Relaxed point defects in ZrMo2O8 (C2/m)

Each is one defect in a periodic cell, named by the atoms that it adds and removes. Nearby atoms may have rearranged, and its site needn't be the most stable one. Unless it was free, the lattice is the bulk crystal's, which may come from another functional.

One interstitial Mo atom (Mo13O48Zr6, charge +3, atomic moments summing to 2.8 μB), loosely relaxed in HSE06:
67
Lattice="9.7102 0 -0.1795 4.8551 9.0364 -0.0897 -0.62 0 10.7455" pbc="T T T"
O 13.521 7.554 0.648
O 8.686 1.545 0.68
O 3.834 1.488 0.771
O 3.809 4.514 0.826
O 8.84 4.704 1.027
O 8.843 7.363 1.027
O 6.425 3.099 1.234
O 6.429 8.962 1.228
O 11.205 6.031 1.265
Mo 8.151 3.023 1.478
Mo 3.299 0.009 1.568
Mo 3.318 6.034 1.579
O 10.785 2.872 1.869
O 5.83 6.032 1.942
O 5.924 0.155 1.959
Mo 9.558 6.033 2.505
O 8.335 2.876 3.141
O 3.472 0.16 3.231
O 3.577 6.032 3.246
Mo 10.962 3.022 3.532
Mo 6.11 0.007 3.621
Mo 6.087 6.032 3.609
O 7.91 6.036 3.746
O 12.692 8.968 3.774
O 2.977 3.104 3.96
O 10.272 4.704 3.984
O 10.275 7.363 3.984
O 5.575 1.483 4.42
O 5.596 4.511 4.361
O 5.595 7.552 4.362
O 0.716 1.543 4.509
Zr 4.541 3.022 5.366
Zr -0.314 0.002 5.458
Zr 9.355 6.029 5.497
O 13.168 7.558 6.128
O 8.288 1.451 6.245
O 8.285 4.515 6.183
O 8.293 7.55 6.184
O 3.431 1.574 6.331
O 3.463 4.506 6.311
O 10.911 6.031 6.741
O 6.026 3.007 6.827
O 1.172 0.017 6.918
Mo 7.779 2.977 6.971
Mo 2.925 0.049 7.061
O 10.373 3.019 7.128
Mo 2.993 6.031 7.06
O 5.524 0.014 7.217
O 5.483 6.034 7.208
O 8.115 3.016 8.628
O 3.265 0.011 8.718
O 3.303 6.031 8.725
Mo 10.714 2.981 8.785
Mo 5.861 0.053 8.874
Mo 5.792 6.034 8.873
O 7.614 0.022 9.018
O 7.583 6.035 9.015
O 2.757 3.013 9.107
O 5.351 1.578 9.6
O 5.327 4.507 9.625
O 10.2 4.516 9.571
O 5.321 7.56 9.622
O 10.209 7.551 9.572
O 0.498 1.457 9.694
Zr 9.138 6.038 10.259
Zr 4.243 3.027 10.567
Zr -0.611 0.007 10.658

One interstitial Mo atom (Mo13O48Zr6, charge +2), loosely relaxed in HSE06:
67
Lattice="9.7102 0 -0.1795 4.8551 9.0364 -0.0897 -0.62 0 10.7455" pbc="T T T"
Zr 4.816 3.062 -0.064
O 8.604 7.566 0.617
O 13.368 7.483 0.692
O 8.605 1.502 0.809
O 8.59 4.563 0.758
O 3.66 1.561 0.924
O 3.612 4.545 0.882
O 6.299 3.026 1.386
Mo 3.054 0.053 1.55
Mo 8.064 3.039 1.519
Mo 12.737 6.028 1.456
O 10.875 6.181 1.482
O 6.169 8.919 1.469
O 10.735 3.059 1.831
O 10.662 8.969 1.774
O 5.951 6.018 1.947
Mo 9.552 7.536 2.503
O 8.377 3.064 3.178
O 3.449 6.025 3.246
O 8.452 8.974 3.24
Mo 11.047 3.039 3.49
O 8.236 6.186 3.53
O 12.946 8.925 3.54
Mo 6.351 0.056 3.643
Mo 6.375 6.027 3.558
O 3.102 3.026 3.802
O 10.526 4.566 4.248
O 5.742 1.565 4.264
O 5.786 4.549 4.317
O 5.745 7.486 4.314
O 0.793 1.504 4.384
O 10.506 7.567 4.39
Zr 4.584 3.058 5.253
Zr 4.67 9.022 5.281
Zr 9.507 5.974 5.365
O 13.213 7.572 6.042
O 8.358 1.43 6.106
O 8.344 4.513 6.135
O 3.572 1.536 6.199
O 3.538 4.512 6.227
O 8.348 7.472 6.164
O 6.095 2.979 6.695
O 11.001 6.002 6.73
O 1.3 0.019 6.79
Mo 7.842 2.954 6.874
Mo 3.059 0.01 6.969
Mo 3.063 6.045 7.006
O 10.38 2.954 7.21
O 5.451 6.058 7.247
O 5.488 0.005 7.282
O 8.108 2.955 8.547
O 3.293 0.003 8.654
O 3.333 6.056 8.688
Mo 10.648 2.957 8.882
Mo 5.717 6.048 8.928
Mo 5.722 0.013 8.967
O 7.489 6.004 9.026
O 7.482 0.024 9.144
O 2.685 2.984 9.24
O 10.146 4.518 9.616
O 10.147 7.475 9.595
O 5.207 1.538 9.737
O 5.245 4.515 9.712
O 5.277 7.577 9.708
O 0.425 1.436 9.837
Zr 8.983 5.979 10.39
Zr 13.82 9.025 10.476

One interstitial Mo atom (Mo13O48Zr6, charge +1, atomic moments summing to 0.9 μB), loosely relaxed in HSE06:
67
Lattice="9.7102 0 -0.1795 4.8551 9.0364 -0.0897 -0.62 0 10.7455" pbc="T T T"
Zr 14.473 9.002 -0.259
Zr 4.808 3.028 -0.069
O 8.61 7.549 0.621
O 13.392 7.469 0.673
O 8.603 1.489 0.786
O 8.606 4.542 0.767
O 3.696 1.567 0.918
O 3.641 4.52 0.876
O 6.308 3.019 1.375
Mo 12.772 6.011 1.449
O 10.941 6.119 1.442
Mo 8.07 3.017 1.514
O 6.172 8.893 1.454
Mo 3.075 0.053 1.561
O 10.737 3.015 1.835
O 10.72 8.987 1.778
O 5.928 6.004 1.942
Mo 9.559 7.494 2.506
O 8.378 3.017 3.175
O 8.394 8.986 3.232
O 3.469 6.008 3.25
Mo 11.046 3.016 3.496
Mo 6.332 0.049 3.628
Mo 6.342 6.009 3.563
O 8.172 6.123 3.564
O 12.946 8.9 3.552
O 3.098 3.021 3.813
O 10.512 4.542 4.242
O 5.706 1.559 4.28
O 5.76 4.523 4.322
O 5.723 7.47 4.335
O 0.803 1.488 4.405
O 10.51 7.545 4.387
Zr 4.597 3.025 5.256
Zr 9.493 5.983 5.328
Zr 4.641 9 5.268
O 8.352 1.429 6.109
O 8.347 4.505 6.143
O 13.21 7.552 6.062
O 3.553 1.526 6.221
O 3.529 4.496 6.229
O 8.341 7.47 6.159
O 6.102 2.977 6.712
O 10.986 5.981 6.721
O 1.281 0.002 6.802
Mo 7.851 2.953 6.884
Mo 7.889 9.034 6.888
Mo 3.045 6.019 7.01
O 10.37 2.949 7.197
O 5.467 6.024 7.244
O 10.358 9.023 7.186
O 8.124 2.948 8.557
O 8.141 9.017 8.567
O 3.321 6.024 8.688
Mo 10.643 2.955 8.871
Mo 5.736 6.021 8.922
Mo 10.604 9.035 8.866
O 7.506 5.982 9.035
O 7.501 0.008 9.134
O 2.682 2.98 9.223
O 10.146 4.507 9.608
O 10.159 7.468 9.591
O 5.226 1.525 9.715
O 5.256 4.498 9.708
O 5.283 7.557 9.685
O 0.433 1.432 9.83
Zr 9.001 5.987 10.426

One interstitial Mo atom (Mo13O48Zr6), loosely relaxed in HSE06:
67
Lattice="9.7102 0 -0.1795 4.8551 9.0364 -0.0897 -0.62 0 10.7455" pbc="T T T"
Zr 9.746 5.989 -0.15
Zr 4.895 3.047 -0.072
Mo 4.962 0.001 0.022
O 13.457 7.53 0.592
O 8.6 1.501 0.683
O 8.666 4.535 0.8
O 3.814 4.502 0.886
O 8.722 7.498 0.88
O 3.858 1.539 0.958
O 11.246 6.005 1.311
O 1.245 0.004 1.411
O 6.389 3.031 1.388
Mo 8.146 2.995 1.522
Mo 2.988 0.001 1.621
Mo 3.292 6.038 1.612
O 5.98 0.003 1.788
O 10.703 2.976 1.814
O 5.861 6.064 1.9
O 3.465 0.007 3.245
O 8.449 2.941 3.194
O 3.61 6.092 3.282
Mo 6.197 -0.001 3.527
Mo 10.973 3.018 3.49
Mo 6.118 6.02 3.577
O 7.921 0 3.819
O 3.018 3.028 3.839
O 7.874 6.014 3.755
O 5.577 1.493 4.246
O 10.456 4.563 4.203
O 10.43 7.544 4.157
O 5.6 4.474 4.286
O 0.788 1.492 4.449
O 5.644 7.55 4.352
Zr 9.393 6.051 5.181
Zr 4.541 2.985 5.267
Zr -0.195 0 5.47
O 8.355 4.537 6.129
O 13.248 7.545 6.096
O 8.391 1.485 6.192
O 3.502 4.501 6.216
O 8.327 7.48 6.238
O 3.471 1.559 6.329
O 10.921 6.055 6.618
O 6.067 2.981 6.698
O 1.331 0 6.891
Mo 7.824 3.019 6.884
O 5.423 0.003 7.004
Mo 2.969 6.016 6.973
Mo 3.108 0.001 7.11
O 10.449 3.044 7.185
O 5.613 5.997 7.272
O 8.101 3.051 8.55
O 3.266 5.987 8.637
Mo 10.674 9.033 8.599
O 3.393 -0.001 8.869
O 7.62 -0.001 8.884
Mo 10.736 3.013 8.851
Mo 5.882 6.028 8.939
O 7.639 6.061 9.133
O 2.785 2.98 9.21
O 10.203 4.528 9.619
O 5.335 7.562 9.641
O 0.472 1.483 9.731
O 5.37 1.502 9.731
O 5.351 4.509 9.704
O 10.231 7.534 9.653
Zr 13.822 9.035 10.295

One Zr vacancy (Mo12O48Zr5, charge -4), loosely relaxed in r2SCAN+rVV10:
65
Lattice="9.7102 0 -0.1795 4.8551 9.0364 -0.0897 -0.62 0 10.7455" pbc="T T T"
Zr 4.863 2.996 -0.083
O 13.368 7.341 0.579
O 8.515 1.662 0.73
O 8.57 4.583 0.728
O 8.553 7.511 0.739
O 3.731 1.531 0.849
O 3.697 4.438 0.831
O 11.06 6.015 1.414
O 6.225 3.034 1.512
Mo 8.036 3.055 1.546
Mo 3.161 5.98 1.614
Mo 3.207 0.004 1.672
O 10.807 3.046 1.739
O 10.834 9.015 1.726
O 1.533 0.024 1.827
O 5.996 6.018 1.819
O 8.6 3 3.222
O 8.668 9.018 3.242
O 3.754 6.065 3.279
Mo 10.936 3.009 3.434
Mo 10.955 9.028 3.428
Mo 6.082 6.036 3.514
O 7.877 0.007 3.768
O 3.015 3.011 3.837
O 7.868 6.017 3.777
O 10.5 4.581 4.208
O 10.528 7.456 4.21
O 5.657 1.572 4.276
O 5.62 4.461 4.268
O 5.657 7.602 4.3
O 0.793 1.45 4.41
Zr 9.399 6.027 5.196
Zr 4.547 3.007 5.265
Zr -0.306 0.001 5.377
O 13.151 7.583 6.067
O 8.293 1.429 6.186
O 3.447 4.458 6.25
O 8.323 4.571 6.19
O 8.291 7.466 6.184
O 3.425 1.581 6.267
O 10.925 6.017 6.634
O 6.076 3.015 6.686
O 6.077 9.029 6.717
Mo 3.001 0.006 7.044
Mo 7.86 3.003 6.956
Mo 3.003 6.022 7.033
O 5.286 0.012 7.224
O 10.188 2.98 7.197
O 5.354 6.025 7.246
O 3.135 0.009 8.746
O 7.943 3.037 8.651
O 3.144 5.986 8.726
O 7.546 0 8.753
Mo 5.871 0.005 8.893
Mo 10.77 3.057 8.866
Mo 5.9 5.995 8.927
O 7.711 6.006 8.969
O 2.871 3.028 9.072
O 10.214 7.511 9.631
O 5.372 1.539 9.724
O 10.227 4.595 9.657
O 5.425 7.407 9.711
O 5.358 4.478 9.768
O 0.566 1.686 9.888
Zr 9.075 6.053 10.561

One Zr vacancy (Mo12O48Zr5, charge -2), loosely relaxed in r2SCAN+rVV10:
65
Lattice="9.7102 0 -0.1795 4.8551 9.0364 -0.0897 -0.62 0 10.7455" pbc="T T T"
Zr 9.692 6.293 -0.175
Zr 4.834 2.985 -0.077
O 9.014 1.678 0.136
O 13.417 7.43 0.686
O 3.803 4.481 0.838
O 8.638 4.666 0.813
O 8.517 7.597 0.782
O 3.877 1.603 1.127
O 6.617 2.788 1.129
O 11.102 6.016 1.336
Mo 8.357 3.024 1.351
Mo 3.206 6.016 1.627
O 10.655 3.069 1.723
Mo 3.266 0.062 1.839
O 5.983 5.956 1.846
O 10.775 8.97 1.786
O 1.592 0.175 1.955
O 8.51 2.898 3.067
O 3.731 6.037 3.309
Mo 10.958 2.974 3.438
O 8.673 8.94 3.413
Mo 6.083 5.98 3.542
Mo 10.973 8.985 3.481
O 12.756 9.014 3.65
O 3.024 2.962 3.789
O 7.867 5.95 3.786
O 10.457 4.474 4.242
O 10.576 7.386 4.238
O 5.68 1.531 4.332
O 5.608 4.405 4.29
O 5.662 7.565 4.315
O 0.741 1.482 4.447
Zr 9.39 6.027 5.205
Zr 4.53 2.956 5.285
Zr 4.529 8.955 5.3
O 8.301 1.471 6.142
O 13.099 7.563 6.095
O 8.338 4.464 6.161
O 8.225 7.395 6.181
O 3.379 1.544 6.261
O 3.448 4.41 6.275
O 10.901 5.945 6.64
O 6.027 9.006 6.749
O 6.036 2.98 6.781
Mo 7.811 8.993 6.932
Mo 7.81 2.973 6.964
Mo 2.976 5.973 7.044
O 10.104 8.983 7.013
O 5.332 6.045 7.263
O 10.254 2.859 7.363
O 7.491 0.17 8.635
O 7.991 8.974 8.628
O 8.1 3.069 8.68
O 3.094 5.925 8.74
Mo 5.818 0.051 8.765
Mo 5.859 5.984 8.944
Mo 10.386 2.994 9.08
O 7.675 6.007 9.055
O 5.207 1.563 9.54
O 2.413 2.732 9.509
O 10.122 4.64 9.609
O 10.276 7.556 9.591
O 5.287 4.419 9.691
O 5.344 7.368 9.75
O 9.693 1.653 10.285

One Zr vacancy (Mo12O48Zr5), loosely relaxed in r2SCAN+rVV10:
65
Lattice="9.7102 0 -0.1795 4.8551 9.0364 -0.0897 -0.62 0 10.7455" pbc="T T T"
O 8.646 4.546 0.607
O 8.55 7.507 0.61
O 13.131 7.762 0.703
O 3.598 1.529 0.816
O 8.269 1.458 0.789
O 3.754 4.514 0.802
O 11.169 5.939 1.129
O 6.249 3.214 1.37
Mo 8.016 3.081 1.481
Mo 8.009 9.002 1.514
O 6.094 0.022 1.615
Mo 3.21 6.069 1.571
O 10.552 2.887 1.662
O 6.348 8.952 1.785
O 5.544 6.165 1.852
O 8.744 9.004 3.11
O 8.38 3.078 3.167
Mo 10.868 2.956 3.346
O 3.33 6.032 3.275
Mo 6.103 0.037 3.411
Mo 6.058 6.063 3.492
O 7.84 6.101 3.536
O 7.849 0.026 3.695
O 2.948 2.918 3.71
O 10.438 4.561 4.029
O 10.548 7.521 4.109
O 5.666 1.577 4.2
O 5.557 4.506 4.209
O 0.652 1.485 4.405
O 5.516 7.484 4.419
Zr 9.4 6.034 5.019
Zr 14.159 9.016 5.141
Zr 4.423 3.04 5.167
O 8.262 4.556 5.963
O 8.195 1.53 6.063
O 8.378 7.533 6.071
O 12.984 7.685 6.15
O 3.596 1.448 6.218
O 3.384 4.458 6.181
O 10.847 5.987 6.471
O 5.934 3.095 6.678
O 1.109 0.032 6.837
Mo 7.697 3.073 6.784
Mo 7.749 9.008 6.869
O 10.374 2.955 7.05
Mo 2.909 6.029 6.99
O 5.176 6.11 7.258
O 8.131 3.093 8.462
O 8.148 8.971 8.51
Mo 10.462 3.004 8.749
O 2.917 5.934 8.682
Mo 5.812 5.807 8.873
O 7.632 5.981 8.872
O 7.767 0.306 9.115
O 9.212 0.329 9.104
O 2.504 2.84 9.214
O 5.267 4.162 9.441
O 10.145 4.637 9.352
O 9.781 1.489 9.755
O 10.402 7.713 9.833
O 5.242 6.974 9.939
O 5.402 1.343 10.095
Zr 8.997 6.09 10.405
Mo 6.518 0.025 10.53
Zr 4.091 2.979 10.618

One Zr vacancy (Mo12O48Zr5, charge +2), loosely relaxed in r2SCAN+rVV10:
65
Lattice="9.7102 0 -0.1795 4.8551 9.0364 -0.0897 -0.62 0 10.7455" pbc="T T T"
Zr 9.474 6.132 -0.112
Zr 4.62 2.863 -0.026
O 8.658 4.321 0.528
O 13.052 7.687 0.528
O 8.202 1.335 0.595
O 3.773 4.666 0.622
O 8.436 7.442 0.938
O 3.581 1.558 1.033
O 11.048 5.89 1.302
Mo 12.815 6.082 1.312
Mo 7.953 2.919 1.395
O 6.184 3.126 1.387
O 10.758 2.976 1.658
O 5.861 6.035 1.749
Mo 7.931 9.018 1.717
O 10.69 9.019 1.688
O 6.249 9.015 1.798
O 8.483 2.905 3.039
O 3.61 6.083 3.144
Mo 10.891 3.03 3.353
Mo 6.031 5.971 3.444
O 8.526 9.015 3.361
Mo 10.838 9.02 3.42
O 12.616 9.021 3.579
O 7.807 5.95 3.719
O 2.954 3.052 3.828
O 10.36 4.569 4.135
O 5.514 4.432 4.237
O 10.444 7.443 4.196
O 0.766 1.47 4.34
O 5.587 1.559 4.286
O 5.617 7.523 4.26
Zr 14.231 9.022 4.852
Zr 9.301 6.02 5.125
Zr 4.447 2.983 5.225
O 13.125 7.486 5.881
O 8.274 1.515 5.972
O 8.237 4.438 6.166
O 8.332 7.52 6.223
O 3.485 1.476 6.324
O 3.382 4.564 6.259
O 10.825 6.101 6.705
O 5.845 9.017 6.716
O 5.975 2.892 6.801
Mo 12.576 6.099 6.784
Mo 7.724 2.904 6.873
Mo 7.635 9.016 6.917
O 10.544 3.215 7.038
O 5.694 5.779 7.129
O 8.374 2.73 8.571
O 7.867 9.009 8.603
Mo 10.338 3.193 8.713
O 3.522 6.273 8.659
O 12.114 9.014 8.743
Mo 5.486 5.804 8.803
O 10.016 4.827 9.242
O 4.981 9.015 9.153
O 5.159 4.173 9.34
O 2.3 2.881 9.448
O 7.158 6.112 9.358
O 5.506 7.955 9.684
O 0.642 1.04 9.778
O 10.107 7.632 9.928
O 5.245 1.348 10.033
Mo 11.241 9.008 10.177

One Zr vacancy (Mo12O48Zr5, charge +4), loosely relaxed in r2SCAN+rVV10:
65
Lattice="9.7102 0 -0.1795 4.8551 9.0364 -0.0897 -0.62 0 10.7455" pbc="T T T"
O 0.863 0.76 0.296
O 8.644 4.251 0.334
O 3.723 4.74 0.435
O 12.966 7.745 0.424
O 8.069 1.32 0.512
O 8.387 7.416 0.913
O 3.529 1.601 1.063
O 1.252 0.049 1.211
Mo 12.746 6.118 1.179
Mo 7.851 2.938 1.263
O 6.07 3.111 1.293
O 10.972 5.967 1.26
O 10.925 3.175 1.656
O 6.053 5.866 1.738
Mo 8.512 9.014 1.684
O 10.416 9.035 1.847
O 8.457 2.969 2.868
O 3.65 6.06 2.966
Mo 10.932 3.111 3.344
O 8.02 8.989 3.298
Mo 6.066 5.892 3.431
O 12.732 9.028 3.483
Mo 11.012 9.023 3.602
O 7.818 5.937 3.851
O 2.971 3.031 3.964
O 0.717 1.477 4.1
O 5.599 7.519 4.078
O 10.353 4.615 4.166
O 5.527 4.37 4.253
O 10.449 7.541 4.338
O 5.586 1.436 4.482
Zr 4.718 9.023 5.019
Zr 9.274 5.981 5.248
Zr 4.42 3.044 5.358
O 8.3 1.556 5.816
O 13.144 7.581 5.798
O 8.283 4.402 6.303
O 3.42 4.66 6.259
O 8.379 7.541 6.31
O 3.582 1.516 6.512
O 10.876 6.221 6.721
Mo 12.618 6.218 6.746
O 1.059 0.053 6.752
O 6.058 2.83 6.885
Mo 7.797 2.813 6.889
O 10.793 3.417 6.937
Mo 7.69 9.034 7.027
O 5.723 5.796 7.08
O 8.675 2.529 8.533
O 7.148 0.03 8.62
Mo 10.401 3.335 8.573
O 3.586 6.375 8.618
Mo 5.495 5.785 8.749
O 7.805 8.957 8.704
O 5.135 4.137 9.248
O 10.118 4.963 9.19
O 7.152 6.137 9.305
O 2.134 2.636 9.506
O 4.936 8.739 9.639
O 10.035 7.673 9.85
O 5.143 1.338 9.965
Mo 11.202 9.029 10.001
O 5.29 7.67 10.139
Zr 8.855 6.08 10.513
Zr 3.95 2.921 10.589

One Zr vacancy (Mo12O48Zr5, charge -3, atomic moments summing to 0.8 μB), loosely relaxed in r2SCAN+rVV10:
65
Lattice="9.7102 0 -0.1795 4.8551 9.0364 -0.0897 -0.62 0 10.7455" pbc="T T T"
O 13.433 7.364 0.595
O 8.54 7.53 0.625
O 8.61 4.592 0.716
O 3.806 1.564 0.833
O 8.546 1.659 0.805
O 3.751 4.456 0.804
O 1.355 0.217 1.259
Mo 3.144 0.038 1.442
O 11.095 6.048 1.368
O 6.269 3.06 1.517
Mo 8.083 3.081 1.577
Mo 3.196 5.991 1.595
O 10.809 3.112 1.77
O 6.067 6.032 1.843
O 10.585 8.993 1.816
O 8.108 8.975 3.065
O 8.614 3.053 3.263
O 3.773 6.048 3.265
Mo 10.936 3.054 3.467
Mo 6.083 6.017 3.543
Mo 11.012 9.016 3.475
O 7.926 0.004 3.684
O 3.01 3.033 3.871
O 7.853 5.985 3.879
O 5.533 1.473 4.315
O 5.607 4.43 4.279
O 10.519 4.62 4.268
O 10.406 7.54 4.27
O 5.657 7.613 4.268
O 0.795 1.463 4.388
Zr 4.523 3.02 5.313
Zr 9.375 6.011 5.293
Zr -0.262 0.003 5.386
O 13.151 7.578 6.017
O 8.277 1.421 6.146
O 3.399 1.583 6.297
O 3.431 4.456 6.285
O 8.377 4.519 6.28
O 8.282 7.454 6.274
O 6.075 3 6.724
O 10.937 6.05 6.69
O 6.075 9.017 6.732
Mo 7.854 2.951 6.999
Mo 3.017 6.04 7.04
Mo 3.002 0.015 7.1
O 5.393 6.037 7.17
O 5.259 0.034 7.255
O 10.223 2.837 7.295
O 12.423 9.021 8.62
O 7.969 2.927 8.694
O 3.224 6.023 8.727
O 3.099 0.048 8.804
Mo 5.946 6.019 8.846
Mo 5.897 0.006 8.903
O 7.753 5.992 8.922
Mo 1.071 2.952 9.134
O 2.867 2.989 9.13
O 5.483 7.438 9.624
O 10.254 7.502 9.626
O 5.415 4.496 9.702
O 10.246 4.531 9.652
O 5.423 1.534 9.758
O 0.613 1.572 10.044
Zr 9.114 6.029 10.518
Zr 4.352 3.065 10.642

One Zr vacancy (Mo12O48Zr5, charge -1, atomic moments summing to 0.8 μB), loosely relaxed in r2SCAN+rVV10:
65
Lattice="9.7102 0 -0.1795 4.8551 9.0364 -0.0897 -0.62 0 10.7455" pbc="T T T"
O 8.631 4.424 0.591
O 13.036 7.69 0.638
O 8.24 1.391 0.666
O 8.495 7.425 0.734
O 3.549 1.496 0.777
O 3.706 4.485 0.777
O 11.103 5.882 1.208
Mo 7.98 2.976 1.436
O 6.204 3.126 1.408
Mo 3.155 6.03 1.546
Mo 7.985 8.984 1.541
O 5.928 0.038 1.691
O 10.681 2.898 1.685
O 6.314 8.931 1.731
O 5.59 6.093 1.813
O 8.422 2.961 3.106
O 3.397 6.024 3.249
O 3.772 0.013 3.27
Mo 6.023 0.027 3.432
Mo 10.911 2.952 3.37
Mo 6.032 6.031 3.473
O 7.811 6.059 3.575
O 7.793 0.009 3.668
O 2.98 2.952 3.798
O 10.393 4.536 4.061
O 10.471 7.477 4.08
O 5.557 4.484 4.245
O 5.627 1.578 4.25
O 0.695 1.439 4.352
O 5.507 7.488 4.354
Zr 9.377 6.019 5.044
Zr 14.128 9.013 5.049
Zr 4.469 3.022 5.247
O 8.244 1.547 6.033
O 8.219 4.584 6.034
O 8.382 7.534 6.101
O 12.998 7.672 6.089
O 3.396 4.47 6.216
O 3.6 1.457 6.303
O 10.853 6.011 6.483
O 1.093 0.025 6.747
O 6 3.051 6.757
Mo 7.771 3.052 6.847
Mo 7.717 8.999 6.882
O 10.324 3.147 6.978
Mo 2.913 6.048 6.988
O 5.196 6.119 7.246
O 8.227 3.001 8.524
O 8.013 8.937 8.544
Mo 10.579 3.074 8.682
O 2.958 5.973 8.683
O 7.453 0.012 8.934
Mo 5.756 5.902 8.903
O 7.578 5.973 8.93
O 0.418 1.069 9.124
O 2.613 2.908 9.086
O 10.171 4.654 9.377
O 5.229 4.283 9.555
O 10.238 7.618 9.844
O 5.22 7.174 9.868
O 5.352 1.341 10.033
O 10.009 1.689 10.121
Mo 11.356 8.992 10.213
Zr 8.969 6.078 10.445
Zr 4.125 2.922 10.623

One Zr vacancy (Mo12O48Zr5, charge +1, atomic moments summing to 0.9 μB), loosely relaxed in r2SCAN+rVV10:
65
Lattice="9.7102 0 -0.1795 4.8551 9.0364 -0.0897 -0.62 0 10.7455" pbc="T T T"
Zr 9.5 6.088 -0.127
Zr 4.645 2.904 -0.044
O 13.028 7.683 0.511
O 8.182 1.331 0.574
O 8.616 4.327 0.558
O 3.724 4.642 0.677
O 8.439 7.428 0.89
O 3.579 1.568 0.98
O 11.035 5.903 1.335
Mo 12.802 6.095 1.327
Mo 7.942 2.9 1.402
O 6.175 3.109 1.416
O 10.758 2.967 1.65
O 5.858 6.04 1.742
Mo 7.948 9.017 1.664
O 10.707 9.019 1.666
O 6.275 9.012 1.808
O 8.483 2.876 3.043
O 3.606 6.112 3.155
Mo 10.901 3.011 3.346
O 8.559 9.018 3.307
Mo 6.042 5.989 3.438
Mo 10.837 9.021 3.402
O 12.612 9.021 3.573
O 7.816 5.953 3.716
O 2.961 3.052 3.83
O 10.361 4.549 4.123
O 5.517 4.453 4.227
O 10.454 7.444 4.189
O 5.612 7.536 4.246
O 0.762 1.456 4.324
O 5.597 1.561 4.277
Zr 14.218 9.022 4.883
Zr 9.318 6.007 5.13
Zr 4.464 2.997 5.232
O 13.111 7.485 5.883
O 8.259 1.518 5.973
O 8.261 4.462 6.184
O 8.348 7.513 6.181
O 3.503 1.479 6.277
O 3.409 4.54 6.284
O 10.823 6.055 6.707
O 5.87 9.018 6.663
O 5.972 2.941 6.806
Mo 7.73 2.921 6.886
Mo 7.654 9.015 6.876
Mo 2.871 6.084 6.976
O 10.479 3.078 7.079
O 5.624 5.924 7.178
O 7.93 9.009 8.539
O 8.312 2.727 8.569
O 3.451 6.281 8.66
O 12.038 9.015 8.699
Mo 10.396 3.034 8.768
Mo 5.536 5.972 8.866
O 4.903 9.019 9.185
O 2.42 2.908 9.35
O 7.269 6.09 9.273
O 10.018 4.65 9.357
O 5.149 4.36 9.463
O 0.609 1.079 9.847
O 5.466 7.923 9.761
O 10.103 7.608 9.916
O 5.238 1.362 10.026
Mo 11.221 9.004 10.156

One Zr vacancy (Mo12O48Zr5, charge +3, atomic moments summing to 0.8 μB), loosely relaxed in r2SCAN+rVV10:
65
Lattice="9.7102 0 -0.1795 4.8551 9.0364 -0.0897 -0.62 0 10.7455" pbc="T T T"
Zr 9.44 6.149 -0.131
Zr 4.545 2.899 -0.041
O 8.122 1.379 0.486
O 13.099 7.663 0.548
O 8.615 4.396 0.568
O 3.719 4.59 0.728
O 3.608 1.526 1.003
O 8.44 7.444 0.956
O 6.15 3.15 1.338
O 11.056 5.917 1.277
Mo 7.906 2.961 1.375
Mo 12.811 6.052 1.384
O 10.653 2.957 1.653
Mo 7.931 9.015 1.736
O 10.745 9.006 1.694
O 5.744 6.055 1.773
O 6.247 9.024 1.834
O 8.355 2.895 3.023
O 3.486 6.068 3.228
Mo 10.901 3.02 3.342
O 8.531 9.022 3.37
Mo 10.887 9.019 3.418
Mo 6.054 5.983 3.457
O 12.659 9.013 3.59
O 7.831 5.966 3.664
O 2.968 3.042 3.756
O 10.348 4.545 4.118
O 5.522 4.456 4.235
O 10.467 7.444 4.192
O 0.74 1.49 4.347
O 5.612 1.564 4.267
O 5.609 7.511 4.281
Zr 14.244 9.023 4.901
Zr 9.307 6.03 5.109
Zr 4.446 2.975 5.188
O 13.138 7.465 5.896
O 8.27 1.532 5.971
O 8.212 4.446 6.119
O 3.365 4.557 6.214
O 8.336 7.524 6.202
O 3.475 1.48 6.27
O 10.823 6.105 6.695
O 5.857 9.021 6.741
O 5.958 2.89 6.78
Mo 7.706 2.926 6.853
Mo 7.648 9.026 6.904
O 10.531 3.285 7.039
Mo 2.861 6.073 6.955
O 5.698 5.715 7.139
O 8.368 2.753 8.562
O 3.079 0.018 8.668
Mo 10.311 3.246 8.703
O 3.531 6.23 8.667
Mo 5.482 5.758 8.803
O 12.226 8.929 8.78
O 10.013 4.883 9.246
O 5.07 9.016 9.193
O 7.154 6.099 9.347
O 2.276 2.92 9.432
O 5.175 4.119 9.355
O 5.57 7.953 9.72
O 0.711 1.045 9.803
O 10.124 7.702 9.94
O 5.274 1.302 10.049
Mo 11.412 8.881 10.239
